Relaxed surfaces of In3Mo15Se19 (P21/m)

Miller indices refer to the conventional cell with roughly a = 9.9 Å, b = 19.7 Å, c = 10.0 Å, beta = 119.5°. A slab's termination, or an adsorbate's site, needn't be the most stable one. Unless it was free, the lattice is the bulk crystal's, which may come from another functional.

A (001) slab (6 In, 30 Mo and 38 Se atoms), relaxed in r2SCAN with the first 34 atoms held:
74
Lattice="9.9553 0 0 0 19.5606 0 0 0 25.5641" pbc="T T F"
In 8.599 4.89 11.22
Mo 4.145 12.402 11.208
Mo 4.145 16.939 11.208
Mo 5.733 14.67 11.341
Mo 9.256 1.099 11.388
Mo 9.256 8.681 11.388
Mo 0.867 10.861 11.517
Mo 0.867 18.48 11.517
Se 6.958 1.007 12.501
Se 6.958 8.773 12.501
Se 3.386 14.67 12.474
Mo 8.431 10.874 12.705
Se 6.28 12.543 12.707
Se 0.011 12.916 12.737
Se 0.011 16.425 12.737
Se 6.28 16.798 12.707
Mo 8.431 18.467 12.705
Se 9.944 3.136 12.827
Se 9.944 6.645 12.827
Mo 1.524 1.093 12.859
Se 3.675 2.763 12.857
Se 3.675 7.017 12.857
Mo 1.524 8.687 12.859
Se 6.569 4.89 13.09
Se 2.997 10.788 13.063
Se 2.997 18.553 13.063
Mo 9.089 1.081 14.047
Mo 9.089 8.7 14.047
Mo 4.223 4.89 14.223
Mo 0.699 10.88 14.176
Mo 0.699 18.461 14.176
In 1.356 14.67 14.344
Mo 5.81 2.622 14.356
Mo 5.81 7.158 14.356
Se 3.604 14.67 7.318
Se 6.577 12.498 7.434
Se 6.577 16.842 7.434
Mo 4.358 12.455 8.582
Mo 4.358 16.885 8.582
Mo 5.847 14.67 8.668
Se 2.007 12.487 9.655
Se 2.007 16.853 9.655
Se 4.924 10.388 9.886
Mo 3.446 14.67 9.905
Se 4.924 18.953 9.886
Mo 6.486 12.45 10.028
Mo 6.486 16.891 10.028
In 4.288 2.295 10.069
In 4.288 7.485 10.069
Se 8.637 10.753 10.069
Se 7.973 14.67 10.136
Se 8.637 18.588 10.069
Se 1.569 1.061 10.246
Se 1.569 8.719 10.246
Se 8.387 10.841 15.318
Se 8.387 18.499 15.318
Se 1.983 4.89 15.429
Se 1.319 0.972 15.495
Mo 3.469 2.67 15.536
Mo 3.469 7.111 15.536
Se 1.319 8.808 15.495
In 5.667 12.075 15.495
In 5.667 17.266 15.495
Se 5.031 0.607 15.678
Mo 6.509 4.89 15.659
Se 5.031 9.173 15.678
Se 7.948 2.707 15.909
Se 7.948 7.073 15.909
Mo 4.108 4.89 16.896
Mo 5.598 2.675 16.982
Mo 5.598 7.105 16.982
Se 3.378 2.718 18.13
Se 3.378 7.062 18.13
Se 6.351 4.89 18.246

A (001) slab (6 In, 30 Mo and 38 Se atoms), relaxed in r2SCAN with the first 37 atoms held:
74
Lattice="9.9553 0 0 0 19.5606 0 0 0 25.5641" pbc="T T F"
Se 3.604 14.67 6.068
Se 6.577 12.498 6.184
Se 6.577 16.842 6.184
Mo 4.358 12.455 7.332
Mo 4.358 16.885 7.332
Mo 5.847 14.67 7.418
Se 2.007 12.487 8.405
Se 2.007 16.853 8.405
Se 4.924 10.388 8.636
Se 4.924 18.953 8.636
Mo 3.446 14.67 8.655
In 4.288 2.295 8.819
In 4.288 7.485 8.819
Se 8.637 10.753 8.819
Mo 6.486 12.45 8.778
Mo 6.486 16.891 8.778
Se 8.637 18.588 8.819
Se 7.973 14.67 8.886
Se 1.569 1.061 8.996
Se 1.569 8.719 8.996
In 8.599 4.89 9.97
Mo 4.145 12.402 9.958
Mo 4.145 16.939 9.958
Mo 9.256 1.099 10.138
Mo 9.256 8.681 10.138
Mo 5.733 14.67 10.091
Mo 0.867 10.861 10.267
Mo 0.867 18.48 10.267
Se 3.386 14.67 11.224
Se 6.958 1.007 11.251
Se 6.958 8.773 11.251
Mo 8.431 10.874 11.455
Se 6.28 12.543 11.457
Se 0.011 12.916 11.487
Se 0.011 16.425 11.487
Se 6.28 16.798 11.457
Mo 8.431 18.467 11.455
Mo 1.523 1.083 11.613
Se 3.673 2.737 11.611
Se 0.024 3.124 11.616
Se 0.024 6.656 11.616
Se 3.673 7.044 11.611
Mo 1.523 8.698 11.613
Se 2.988 10.819 11.837
Se 2.988 18.522 11.837
Se 6.545 4.89 11.852
Mo 9.071 1.098 12.801
Mo 9.071 8.682 12.801
Mo 4.213 4.89 12.923
Mo 0.671 10.858 12.896
Mo 0.671 18.483 12.896
Mo 5.803 2.634 13.124
Mo 5.803 7.147 13.124
In 1.361 14.67 13.375
Se 1.97 4.89 14.121
Se 8.369 10.826 14.066
Se 8.369 18.515 14.066
In 5.658 12.072 14.238
In 5.658 17.269 14.238
Se 1.295 0.976 14.252
Mo 3.45 2.671 14.267
Mo 3.45 7.11 14.267
Se 1.295 8.804 14.252
Se 5.011 0.608 14.43
Mo 6.485 4.89 14.419
Se 5.011 9.172 14.43
Se 7.929 2.715 14.68
Se 7.929 7.066 14.68
Mo 4.078 4.89 15.617
Mo 5.565 2.673 15.737
Mo 5.565 7.107 15.737
Se 3.336 2.727 16.862
Se 3.336 7.054 16.862
Se 6.306 4.89 17.001

A (001) slab with S added as an adsorbate (6 In, 30 Mo, 1 S and 38 Se atoms), relaxed in r2SCAN with the first 37 atoms held:
75
Lattice="9.9553 0 0 0 19.5606 0 0 0 25.5641" pbc="T T F"
Se 3.604 14.67 6.068
Se 6.577 12.498 6.184
Se 6.577 16.842 6.184
Mo 4.358 12.455 7.332
Mo 4.358 16.885 7.332
Mo 5.847 14.67 7.418
Se 2.007 12.487 8.405
Se 2.007 16.853 8.405
Se 4.924 10.388 8.636
Se 4.924 18.953 8.636
Mo 3.446 14.67 8.655
In 4.288 2.295 8.819
In 4.288 7.485 8.819
Se 8.637 10.753 8.819
Mo 6.486 12.45 8.778
Mo 6.486 16.891 8.778
Se 8.637 18.588 8.819
Se 7.973 14.67 8.886
Se 1.569 1.061 8.996
Se 1.569 8.719 8.996
In 8.599 4.89 9.97
Mo 4.145 12.402 9.958
Mo 4.145 16.939 9.958
Mo 9.256 1.099 10.138
Mo 9.256 8.681 10.138
Mo 5.733 14.67 10.091
Mo 0.867 10.861 10.267
Mo 0.867 18.48 10.267
Se 3.386 14.67 11.224
Se 6.958 1.007 11.251
Se 6.958 8.773 11.251
Mo 8.431 10.874 11.455
Se 6.28 12.543 11.457
Se 0.011 12.916 11.487
Se 0.011 16.425 11.487
Se 6.28 16.798 11.457
Mo 8.431 18.467 11.455
Mo 1.53 1.099 11.6
Se 3.695 2.749 11.621
Se 0.052 3.143 11.585
Se 0.019 6.657 11.625
Se 3.688 7.044 11.625
Mo 1.518 8.686 11.622
Se 2.999 10.787 11.804
Se 3.037 18.59 11.754
Se 6.568 4.898 11.875
Mo 9.085 1.114 12.785
Mo 9.071 8.695 12.811
Mo 4.231 4.895 12.933
Mo 0.66 10.876 12.923
Mo 0.664 18.371 12.968
Mo 5.821 2.627 13.136
Mo 5.815 7.155 13.14
In 1.623 14.028 13.679
In 4.697 12.161 13.907
Se 8.334 10.832 14.024
Se 8.325 18.596 14.019
Se 1.988 4.89 14.133
In 3.994 17.055 14.068
Se 1.371 0.943 14.199
Se 1.319 8.807 14.245
Mo 3.47 2.658 14.273
Mo 3.465 7.115 14.283
Se 5.059 0.595 14.445
Mo 6.501 4.896 14.436
Se 5.046 9.18 14.459
S 1.399 16.506 14.486
Se 7.945 2.715 14.696
Se 7.937 7.079 14.706
Mo 4.091 4.89 15.628
Mo 5.573 2.656 15.746
Mo 5.571 7.109 15.763
Se 3.348 2.732 16.872
Se 3.343 7.043 16.881
Se 6.32 4.893 17.016

A (001) slab with S added as an adsorbate (6 In, 30 Mo, 1 S and 38 Se atoms), relaxed in r2SCAN with the first 37 atoms held:
75
Lattice="9.9553 0 0 0 19.5606 0 0 0 25.5641" pbc="T T F"
Se 3.604 14.67 6.068
Se 6.577 12.498 6.184
Se 6.577 16.842 6.184
Mo 4.358 12.455 7.332
Mo 4.358 16.885 7.332
Mo 5.847 14.67 7.418
Se 2.007 12.487 8.405
Se 2.007 16.853 8.405
Se 4.924 10.388 8.636
Se 4.924 18.953 8.636
Mo 3.446 14.67 8.655
In 4.288 2.295 8.819
In 4.288 7.485 8.819
Se 8.637 10.753 8.819
Mo 6.486 12.45 8.778
Mo 6.486 16.891 8.778
Se 8.637 18.588 8.819
Se 7.973 14.67 8.886
Se 1.569 1.061 8.996
Se 1.569 8.719 8.996
In 8.599 4.89 9.97
Mo 4.145 12.402 9.958
Mo 4.145 16.939 9.958
Mo 9.256 1.099 10.138
Mo 9.256 8.681 10.138
Mo 5.733 14.67 10.091
Mo 0.867 10.861 10.267
Mo 0.867 18.48 10.267
Se 3.386 14.67 11.224
Se 6.958 1.007 11.251
Se 6.958 8.773 11.251
Mo 8.431 10.874 11.455
Se 6.28 12.543 11.457
Se 0.011 12.916 11.487
Se 0.011 16.425 11.487
Se 6.28 16.798 11.457
Mo 8.431 18.467 11.455
Mo 1.518 1.078 11.618
Se 3.676 2.744 11.619
Se 0.018 3.121 11.605
Se 0.027 6.655 11.619
Se 3.683 7.05 11.623
Mo 1.518 8.699 11.61
Se 3.029 10.774 11.775
Se 2.988 18.521 11.839
Se 6.554 4.907 11.868
Mo 9.082 1.093 12.8
Mo 9.064 8.698 12.806
Mo 4.22 4.899 12.931
Mo 0.682 18.501 12.915
Mo 0.685 10.961 12.961
Mo 5.809 2.641 13.128
Mo 5.805 7.167 13.141
In 1.338 14.656 13.134
Se 8.342 10.801 14.028
Se 1.979 4.897 14.133
In 4.216 12.231 14.108
Se 8.373 18.51 14.065
Se 1.345 8.823 14.215
Se 1.3 0.982 14.263
Mo 3.456 2.679 14.273
Mo 3.457 7.123 14.283
In 5.673 17.262 14.256
Se 5.018 0.615 14.428
Mo 6.49 4.901 14.431
Se 5.039 9.19 14.462
Se 7.935 2.722 14.681
Se 7.925 7.092 14.708
S 1.512 12.711 14.653
Mo 4.084 4.892 15.627
Mo 5.572 2.677 15.742
Mo 5.56 7.124 15.761
Se 3.346 2.729 16.87
Se 3.334 7.047 16.881
Se 6.314 4.889 17.012

A (001) slab (6 In, 30 Mo and 38 Se atoms), relaxed in r2SCAN with the first 37 atoms held:
74
Lattice="9.9553 0 0 0 19.5606 0 0 0 25.5641" pbc="T T F"
Se 3.604 14.67 6.068
Se 6.577 12.498 6.184
Se 6.577 16.842 6.184
Mo 4.358 12.455 7.332
Mo 4.358 16.885 7.332
Mo 5.847 14.67 7.418
Se 2.007 12.487 8.405
Se 2.007 16.853 8.405
Se 4.924 10.388 8.636
Se 4.924 18.953 8.636
Mo 3.446 14.67 8.655
In 4.288 2.295 8.819
In 4.288 7.485 8.819
Se 8.637 10.753 8.819
Mo 6.486 12.45 8.778
Mo 6.486 16.891 8.778
Se 8.637 18.588 8.819
Se 7.973 14.67 8.886
Se 1.569 1.061 8.996
Se 1.569 8.719 8.996
In 8.599 4.89 9.97
Mo 4.145 12.402 9.958
Mo 4.145 16.939 9.958
Mo 9.256 1.099 10.138
Mo 9.256 8.681 10.138
Mo 5.733 14.67 10.091
Mo 0.867 10.861 10.267
Mo 0.867 18.48 10.267
Se 3.386 14.67 11.224
Se 6.958 1.007 11.251
Se 6.958 8.773 11.251
Mo 8.431 10.874 11.455
Se 6.28 12.543 11.457
Se 0.011 12.916 11.487
Se 0.011 16.425 11.487
Se 6.28 16.798 11.457
Mo 8.431 18.467 11.455
Mo 1.523 1.083 11.612
Se 3.675 2.744 11.615
Se 0.025 3.124 11.617
Se 0.025 6.653 11.613
Se 3.683 7.049 11.62
Mo 1.52 8.686 11.615
Se 2.993 10.804 11.823
Se 2.988 18.52 11.838
Se 6.554 4.894 11.859
Mo 9.071 1.1 12.8
Mo 9.067 8.687 12.8
Mo 4.222 4.896 12.931
Mo 0.651 10.854 12.91
Mo 0.67 18.483 12.897
Mo 5.805 2.636 13.126
Mo 5.815 7.151 13.134
In 1.357 14.672 13.382
In 4.809 12.099 13.926
Se 8.34 10.843 14.022
Se 1.979 4.899 14.131
Se 8.366 18.516 14.065
Se 1.307 8.802 14.247
In 5.655 17.265 14.24
Se 1.297 0.977 14.251
Mo 3.454 2.676 14.271
Mo 3.469 7.119 14.279
Se 5.01 0.612 14.43
Mo 6.495 4.889 14.424
Se 5.049 9.176 14.455
Se 7.933 2.711 14.684
Se 7.943 7.067 14.69
Mo 4.088 4.891 15.623
Mo 5.569 2.673 15.74
Mo 5.581 7.102 15.752
Se 3.341 2.729 16.866
Se 3.35 7.056 16.873
Se 6.317 4.884 17.008
